Relaxed structures: Fm-3m Ag(111) on P-3m1 Sm2O2S(0001)

7 cells of Ag(111) on 4 of Sm2O2S(0001), with [3-1-2] along [11-20]; the film is strained by +1.9% and +1.9% in the plane and −1.3% along its normal. The learned potential PET-MAD placed the film on the substrate, for up to three pairs of terminations. DFT then relaxed up to 6 Å on each side of the interface, with the rest of the substrate held and the rest of the film rigid, and the same atoms of each slab alone.

The interface (Ag35O24S12Sm24), relaxed in r2SCAN+rVV10:
95
Lattice="7.7838 0 0 -3.8919 6.741 0 0 0 43.2" pbc="T T F"
O -0.001 2.246 6.784
O 3.891 2.246 6.784
O -1.946 5.616 6.784
O 1.945 5.616 6.784
Sm 1.945 1.122 7.339
Sm 5.837 1.122 7.339
Sm -0.001 4.492 7.339
Sm 3.891 4.492 7.339
S 3.889 0.001 9.189
S 7.781 0.001 9.189
S 1.944 3.371 9.189
S 5.835 3.371 9.189
Sm -0.004 2.245 11.035
Sm 3.888 2.245 11.035
Sm -1.95 5.616 11.035
Sm 1.942 5.616 11.035
O 1.946 1.123 11.571
O 5.838 1.123 11.571
O 0 4.494 11.571
O 3.892 4.494 11.571
O 0 2.247 13.306
O 3.892 2.247 13.306
O -1.946 5.617 13.306
O 1.946 5.617 13.306
Sm 1.946 1.123 13.909
Sm 5.838 1.123 13.909
Sm 0 4.494 13.909
Sm 3.892 4.494 13.909
S 0 0 15.798
S 3.892 0 15.798
S -1.946 3.37 15.798
S 1.946 3.37 15.798
Sm 0 2.247 17.688
Sm 3.892 2.247 17.688
Sm -1.946 5.617 17.688
Sm 1.946 5.617 17.688
O 1.946 1.123 18.291
O 5.838 1.123 18.291
O 0 4.494 18.291
O 3.892 4.494 18.291
O 0 2.247 20.026
O 3.892 2.247 20.026
O -1.946 5.617 20.026
O 1.946 5.617 20.026
Sm 1.946 1.123 20.625
Sm 5.838 1.123 20.625
Sm 0 4.494 20.625
Sm 3.892 4.494 20.625
S -1.946 3.37 22.5
S 1.947 3.377 22.513
S 0.005 6.736 22.513
S 3.886 6.739 22.514
Sm 3.895 2.235 24.391
Sm 0.009 2.253 24.392
Sm -1.957 5.62 24.392
Sm 1.946 5.616 24.427
O 5.857 1.14 24.942
O -0.026 4.502 24.943
O 3.897 4.467 24.943
O 1.946 1.124 24.956
Ag 6.335 1.698 27.319
Ag 4.167 3.73 27.327
Ag -0.779 4.59 27.32
Ag 3.585 0.743 27.423
Ag 1.428 2.687 27.424
Ag -3.075 6.588 27.425
Ag 1.942 5.581 27.551
Ag 6.949 0.158 29.725
Ag 1.94 1.089 29.729
Ag 4.712 2.073 29.652
Ag -0.303 2.999 29.65
Ag 2.519 3.958 29.727
Ag -2.483 4.939 29.655
Ag 0.246 5.896 29.726
Ag 5.275 0.442 31.998
Ag 0.271 1.405 31.998
Ag 3.051 2.368 31.998
Ag 5.831 3.331 31.998
Ag 0.827 4.294 31.998
Ag 3.607 5.257 31.998
Ag -1.397 6.22 31.998
Ag 3.611 0.763 34.312
Ag 6.391 1.726 34.312
Ag 1.387 2.689 34.312
Ag 4.167 3.652 34.312
Ag -0.837 4.615 34.312
Ag 1.943 5.578 34.312
Ag -3.061 6.541 34.312
Ag 6.944 0.122 36.632
Ag 1.941 1.085 36.632
Ag 4.721 2.048 36.632
Ag -0.283 3.011 36.632
Ag 2.497 3.974 36.632
Ag -2.507 4.937 36.632
Ag 0.273 5.9 36.632

The strained slab of Fm-3m Ag(111) alone (Ag35), relaxed in r2SCAN+rVV10:
35
Lattice="7.7838 0 0 -3.8919 6.741 0 0 0 22.4" pbc="T T F"
Ag 3.606 0.765 6.572
Ag 6.388 1.728 6.573
Ag 1.382 2.693 6.569
Ag 4.163 3.652 6.571
Ag -0.839 4.618 6.572
Ag 1.941 5.582 6.569
Ag -3.063 6.542 6.569
Ag 6.947 0.122 8.889
Ag 1.936 1.085 8.888
Ag 4.718 2.047 8.891
Ag -0.282 3.013 8.891
Ag 2.496 3.975 8.889
Ag -2.508 4.937 8.889
Ag 0.275 5.902 8.889
Ag 5.274 0.444 11.197
Ag 0.27 1.407 11.197
Ag 3.05 2.37 11.197
Ag 5.83 3.333 11.197
Ag 0.826 4.296 11.197
Ag 3.606 5.259 11.197
Ag -1.398 6.222 11.197
Ag 3.61 0.765 13.51
Ag 6.389 1.728 13.51
Ag 1.386 2.691 13.51
Ag 4.166 3.654 13.51
Ag -0.838 4.617 13.51
Ag 1.942 5.58 13.51
Ag -3.062 6.543 13.51
Ag 6.943 0.124 15.831
Ag 1.94 1.087 15.831
Ag 4.719 2.05 15.831
Ag -0.284 3.013 15.831
Ag 2.496 3.976 15.831
Ag -2.508 4.939 15.831
Ag 0.271 5.902 15.831
